Relaxed structures from a DFT study of Ti at the Σ7 (111) twist grain boundary in fcc Cu

They can include metastable forms and reference structures, such as a clean host or a free molecule. Learned potentials proposed many of the starting structures, and made any amorphous part.

A slab (Cu272Ti, net moment 1 μB), relaxed in r2SCAN with the first 42 atoms held:
273
Lattice="10.0342 5.7932 0 -10.0342 5.7932 0 0 0 37.83" pbc="T T F"
Cu -1.196 1.985 16.758
Cu 1.238 2.7 16.771
Cu -3.12 3.577 16.845
Cu 3.57 3.576 16.845
Cu -7.377 4.401 16.824
Cu -0.688 4.401 16.824
Cu 6.002 4.401 16.824
Cu -5.055 5.263 16.818
Cu 1.634 5.263 16.818
Cu 8.324 5.262 16.818
Cu -9.389 6.02 16.764
Cu -2.7 6.02 16.764
Cu 3.989 6.02 16.764
Cu -6.956 6.858 16.823
Cu -0.267 6.858 16.823
Cu 6.422 6.858 16.823
Cu -4.541 7.778 16.758
Cu 2.148 7.778 16.758
Cu -2.107 8.493 16.771
Cu 4.583 8.493 16.771
Cu 0.225 9.37 16.845
Cu -6.488 5.548 18.933
Cu 0.201 5.548 18.933
Cu 6.891 5.547 18.933
Cu -1.233 1.346 19.019
Cu -3.642 2.269 18.954
Cu 3.047 2.269 18.954
Cu 0.613 3.101 19.006
Cu -1.733 3.868 18.957
Cu 4.956 3.868 18.957
Cu -4.057 4.72 18.957
Cu 2.633 4.72 18.957
Cu -8.827 6.426 19.011
Cu -2.138 6.426 19.011
Cu 4.552 6.426 19.011
Cu -4.577 7.139 19.019
Cu 2.112 7.139 19.019
Cu -0.297 8.062 18.954
Cu -2.732 8.894 19.006
Cu 3.957 8.894 19.006
Cu 1.612 9.661 18.957
Cu -0.712 10.513 18.957
Cu 0.216 1.639 6.51
Cu -4.084 2.467 6.511
Cu 2.605 2.467 6.511
Cu -1.695 3.295 6.511
Cu 4.994 3.295 6.511
Cu -5.995 4.122 6.511
Cu 0.694 4.122 6.511
Cu -3.606 4.95 6.511
Cu 3.083 4.95 6.511
Cu -7.907 5.777 6.511
Cu -1.217 5.777 6.512
Cu 5.472 5.777 6.511
Cu -5.518 6.605 6.511
Cu 1.172 6.605 6.511
Cu 7.861 6.605 6.511
Cu -3.129 7.433 6.51
Cu 3.561 7.433 6.509
Cu -0.739 8.26 6.512
Cu 1.649 9.088 6.511
Cu -2.651 9.916 6.512
Cu -0.262 10.743 6.511
Cu -0.74 0.534 8.552
Cu 1.649 1.362 8.553
Cu -2.652 2.189 8.554
Cu -0.262 3.017 8.552
Cu -4.562 3.845 8.554
Cu 2.128 3.845 8.554
Cu -2.173 4.671 8.554
Cu 4.516 4.671 8.554
Cu -6.474 5.5 8.554
Cu 0.216 5.5 8.555
Cu 6.905 5.5 8.555
Cu -4.084 6.327 8.553
Cu 2.605 6.327 8.552
Cu -1.696 7.155 8.553
Cu 4.994 7.155 8.552
Cu -5.996 7.983 8.554
Cu 0.693 7.983 8.554
Cu -3.607 8.81 8.553
Cu 3.083 8.81 8.552
Cu -1.217 9.638 8.554
Cu 1.172 10.465 8.554
Cu -1.216 1.911 10.608
Cu 1.174 2.74 10.609
Cu -3.127 3.567 10.612
Cu 3.563 3.567 10.612
Cu -7.426 4.393 10.611
Cu -0.737 4.393 10.611
Cu 5.952 4.393 10.611
Cu -5.037 5.223 10.61
Cu 1.653 5.223 10.611
Cu 8.342 5.223 10.611
Cu -9.338 6.049 10.608
Cu -2.649 6.049 10.609
Cu 4.041 6.049 10.608
Cu -6.951 6.877 10.611
Cu -0.261 6.878 10.611
Cu 6.428 6.878 10.611
Cu -4.561 7.705 10.608
Cu 2.129 7.705 10.608
Cu -2.171 8.533 10.609
Cu 4.518 8.533 10.608
Cu 0.218 9.36 10.612
Cu 0.221 1.64 12.666
Cu -4.082 2.47 12.677
Cu 2.608 2.47 12.677
Cu -1.69 3.293 12.676
Cu 4.999 3.293 12.676
Cu -5.986 4.126 12.673
Cu 0.704 4.127 12.673
Cu -3.599 4.951 12.676
Cu 3.091 4.951 12.676
Cu -7.902 5.774 12.673
Cu -1.213 5.774 12.673
Cu 5.477 5.774 12.673
Cu -5.517 6.609 12.672
Cu 1.172 6.609 12.673
Cu 7.862 6.609 12.672
Cu -3.124 7.434 12.666
Cu 3.566 7.434 12.666
Cu -0.737 8.264 12.677
Cu 1.654 9.086 12.675
Cu -2.641 9.92 12.673
Cu -0.254 10.745 12.677
Cu -0.742 0.544 14.724
Cu 1.656 1.351 14.726
Cu -2.657 2.194 14.746
Cu -0.239 3.026 14.724
Cu -4.546 3.859 14.749
Cu 2.144 3.859 14.749
Cu -2.158 4.66 14.746
Cu 4.532 4.66 14.746
Cu -6.466 5.504 14.738
Cu 0.223 5.504 14.738
Cu 6.913 5.504 14.738
Cu -4.086 6.337 14.724
Cu 2.603 6.337 14.724
Cu -1.689 7.145 14.726
Cu 5.001 7.144 14.726
Cu -6.002 7.988 14.745
Cu 0.687 7.988 14.746
Cu -3.584 8.82 14.724
Cu 3.105 8.82 14.724
Cu -1.201 9.652 14.748
Cu 1.187 10.454 14.746
Cu -3.145 3.612 21.04
Cu 3.544 3.611 21.041
Cu -5.528 4.454 21.031
Cu 1.161 4.453 21.032
Cu -7.916 5.258 21.031
Cu -1.226 5.257 21.031
Cu 5.463 5.258 21.03
Cu -6.029 6.921 21.035
Cu 0.661 6.921 21.033
Cu 7.35 6.921 21.034
Cu 0.2 9.405 21.039
Cu -2.184 10.247 21.032
Cu -0.267 0.297 21.054
Cu 1.63 1.973 21.054
Cu -0.767 2.779 21.053
Cu -3.612 6.09 21.054
Cu 3.079 6.09 21.054
Cu -1.715 7.766 21.051
Cu 4.975 7.767 21.053
Cu -4.112 8.573 21.053
Cu 2.578 8.573 21.053
Cu 0.196 1.678 23.115
Cu -2.197 2.501 23.108
Cu -4.58 3.338 23.108
Cu 2.108 3.338 23.11
Cu -6.966 4.16 23.105
Cu -0.279 4.159 23.105
Cu 6.411 4.161 23.105
Cu -2.665 4.985 23.108
Cu 4.024 4.985 23.108
Cu -5.06 5.818 23.105
Cu 1.63 5.817 23.105
Cu 8.319 5.818 23.105
Cu -7.451 6.641 23.106
Cu -0.762 6.642 23.1
Cu 5.927 6.642 23.105
Cu -3.149 7.471 23.114
Cu 3.541 7.471 23.114
Cu -5.541 8.296 23.109
Cu 1.148 8.295 23.104
Cu -1.236 9.131 23.104
Cu 0.679 10.78 23.107
Cu -1.239 1.398 25.176
Cu -3.629 2.226 25.174
Cu 3.061 2.226 25.176
Cu 0.674 3.054 25.176
Cu -1.716 3.879 25.174
Cu 4.975 3.88 25.174
Cu -4.103 4.71 25.174
Cu 2.586 4.711 25.174
Cu -6.494 5.536 25.172
Cu 0.193 5.537 25.166
Cu 6.884 5.538 25.172
Cu -8.884 6.364 25.176
Cu -2.193 6.365 25.173
Cu 4.495 6.364 25.176
Cu -4.583 7.19 25.176
Cu 2.104 7.191 25.174
Cu -0.284 8.019 25.168
Cu -2.669 8.849 25.17
Cu 4.02 8.847 25.175
Cu 1.63 9.671 25.167
Cu -0.759 10.502 25.172
Cu -0.285 0.292 27.242
Cu 1.625 1.947 27.241
Cu -0.763 2.776 27.241
Cu -3.154 3.602 27.242
Cu 3.538 3.603 27.24
Cu -5.543 4.43 27.24
Cu 1.147 4.432 27.231
Cu -7.932 5.255 27.231
Cu -1.244 5.259 27.235
Cu 5.45 5.257 27.24
Cu -3.631 6.085 27.242
Cu 3.059 6.085 27.243
Cu -6.021 6.911 27.24
Cu 0.666 6.913 27.236
Cu 7.36 6.915 27.242
Cu -1.718 7.743 27.237
Cu 4.972 7.739 27.243
Cu -4.106 8.568 27.233
Cu 2.583 8.564 27.236
Cu 0.193 9.392 27.235
Cu -2.195 10.226 27.235
Cu 0.196 1.665 29.305
Cu -2.193 2.496 29.301
Cu -4.589 3.323 29.301
Cu 2.108 3.315 29.313
Cu -6.978 4.146 29.289
Cu 6.409 4.146 29.289
Cu -0.286 4.155 29.289
Cu -2.675 4.979 29.303
Cu 4.012 4.974 29.303
Cu -5.064 5.809 29.304
Cu 1.621 5.807 29.291
Cu 8.318 5.804 29.303
Cu -7.449 6.638 29.314
Cu -0.766 6.633 29.298
Cu 5.928 6.628 29.301
Cu -3.146 7.463 29.292
Cu 3.537 7.458 29.303
Cu -5.549 8.286 29.313
Cu 1.149 8.284 29.298
Cu -1.237 9.117 29.298
Cu 0.671 10.763 29.29
Cu -3.629 2.217 31.341
Cu 0.628 3.065 31.348
Cu -1.739 3.88 31.343
Cu 5.011 3.899 31.349
Cu 2.582 4.747 31.35
Cu -6.49 5.48 31.349
Cu 0.201 5.529 31.344
Cu 6.902 5.541 31.343
Cu -8.926 6.33 31.35
Cu -2.171 6.347 31.344
Cu -4.542 7.159 31.349
Cu 2.1 7.206 31.343
Cu -0.283 8.01 31.342
Cu -2.675 8.831 31.344
Cu 4.02 8.815 31.343
Cu 1.623 9.671 31.344
Cu -0.779 10.476 31.343
Cu -1.239 1.396 31.354
Cu -4.112 4.697 31.353
Cu 4.5 6.35 31.354
Ti 3.061 2.217 31.538
